Relaxed crystal structures

Pt8Pb (C2/m), no spin, relaxed in r2SCAN:
{"group": "C2/m", "cell": {"a": 4.371, "b": 10.454, "c": 6.473, "beta": 97.51}, "sites": [["Pt", "4g", 0, 0.3298, 0], ["Pt", "4i", 0.3309, 0, 0.6615], ["Pt", "8j", 0.1734, 0.1685, 0.3372], ["Pb", "2a", 0, 0, 0]]}

Pt8Ag (P-31m), relaxed in r2SCAN:
{"group": "P-31m", "cell": {"a": 4.834, "c": 6.864}, "sites": [["Pt", "2c", "1/3", "2/3", 0], ["Pt", "6k", 0.3347, 0, 0.3328], ["Ag", "1a", 0, 0, 0]]}

TmPt8 (I4/mmm), relaxed in r2SCAN:
{"group": "I4/mmm", "cell": {"a": 8.477, "c": 3.987}, "sites": [["Tm", "2a", 0, 0, 0], ["Pt", "8h", 0.3326, 0.3326, 0], ["Pt", "8i", 0.3336, 0, 0]]}

Pt8Sn (I4/mmm), relaxed in r2SCAN:
{"group": "I4/mmm", "cell": {"a": 8.427, "c": 3.977}, "sites": [["Pt", "8h", 0.3336, 0.3336, 0], ["Pt", "8i", 0.3335, 0, 0], ["Sn", "2a", 0, 0, 0]]}

HfPt8 (I4/mmm), relaxed in r2SCAN:
{"group": "I4/mmm", "cell": {"a": 8.431, "c": 3.96}, "sites": [["Hf", "2a", 0, 0, 0], ["Pt", "8h", 0.3357, 0.3357, 0], ["Pt", "8i", 0.3316, 0, 0]]}
